Relaxed structures: R-3m TlErS2(0001) on P-3m1 Ge2As2Te5(0001)

2 cells of TlErS2(0001) on 2 of Ge2As2Te5(0001), with [11-20] along [11-20]; the film is strained by +4.2% and +4.2% in the plane and −3.2% along its normal. The learned potential PET-MAD placed the film on the substrate, for up to three pairs of terminations. DFT then relaxed up to 6 Å on each side of the interface, with the rest of the substrate held and the rest of the film rigid, and the same atoms of each slab alone.

The interface (8 As, 6 Er, 8 Ge, 12 S, 20 Te and 6 Tl atoms), relaxed in r2SCAN+rVV10:
60
Lattice="4.111 0 0 0 7.1205 0 0 0 69.12" pbc="T T F"
Te 2.057 1.187 7.397
Te 0.001 4.747 7.397
As 0.001 0.002 8.961
As 2.056 3.562 8.961
Te 0.004 2.375 10.787
Te 2.06 5.935 10.787
Ge 2.056 1.187 12.485
Ge 0 4.747 12.485
Te 0 0 14.259
Te 2.056 3.56 14.259
Ge 0 2.373 16.032
Ge 2.056 5.934 16.032
Te 2.056 1.187 17.733
Te 0 4.747 17.733
As 0 0 19.6
As 2.056 3.56 19.6
Te 0 2.373 21.134
Te 2.056 5.934 21.134
Te 2.056 1.187 24.269
Te 0 4.747 24.269
As 0 0 25.803
As 2.056 3.56 25.803
Te 0 2.373 27.669
Te 2.056 5.934 27.669
Ge 2.056 1.187 29.37
Ge 0 4.747 29.37
Te 0 0 31.144
Te 2.056 3.56 31.144
Ge 0 2.373 32.917
Ge 2.056 5.934 32.917
Te 2.052 1.196 34.639
Te 4.11 4.72 34.659
As 4.109 0.067 36.465
As 2.049 3.592 36.506
Te 2.049 5.986 38.014
Te 4.11 2.331 38.062
Tl 4.087 4.787 40.662
S 2.027 3.537 42.462
S 4.081 7.008 42.522
Er 4.081 2.28 43.852
Er 2.026 5.878 43.922
S 2.026 1.15 45.285
S 4.081 4.636 45.313
Tl 2.026 3.489 47.487
Tl 4.082 7.049 47.487
S 4.077 2.298 49.704
S 2.021 5.858 49.704
Er 2.022 1.112 51.108
Er 4.077 4.673 51.108
S 2.022 3.485 52.513
S 4.077 7.045 52.513
Tl 4.082 2.302 54.721
Tl 2.026 5.862 54.721
S 2.019 1.068 56.944
S 4.075 4.726 56.908
Er 2.018 3.468 58.319
Er 4.074 7.068 58.426
S 4.075 2.356 59.772
S 2.02 5.795 59.856
Tl 4.076 4.545 61.701

The strained slab of R-3m TlErS2(0001) alone (6 Er, 12 S and 6 Tl atoms), relaxed in r2SCAN+rVV10:
24
Lattice="4.111 0 0 0 7.1205 0 0 0 34.56" pbc="T T F"
Tl 4.071 4.81 6.787
S 2.016 3.562 8.599
S 4.071 7.008 8.679
Er 4.071 2.29 10.003
Er 2.016 5.886 10.081
S 2.016 1.167 11.431
S 4.071 4.64 11.468
Tl 2.018 3.495 13.663
Tl 4.073 7.055 13.663
S 4.068 2.304 15.88
S 2.013 5.864 15.88
Er 2.013 1.119 17.284
Er 4.069 4.679 17.284
S 2.013 3.491 18.689
S 4.069 7.051 18.689
Tl 4.073 2.308 20.896
Tl 2.018 5.868 20.896
S 2.01 1.074 23.12
S 4.066 4.732 23.084
Er 2.01 3.474 24.495
Er 4.065 7.074 24.602
S 4.067 2.362 25.948
S 2.012 5.801 26.032
Tl 4.067 4.551 27.876
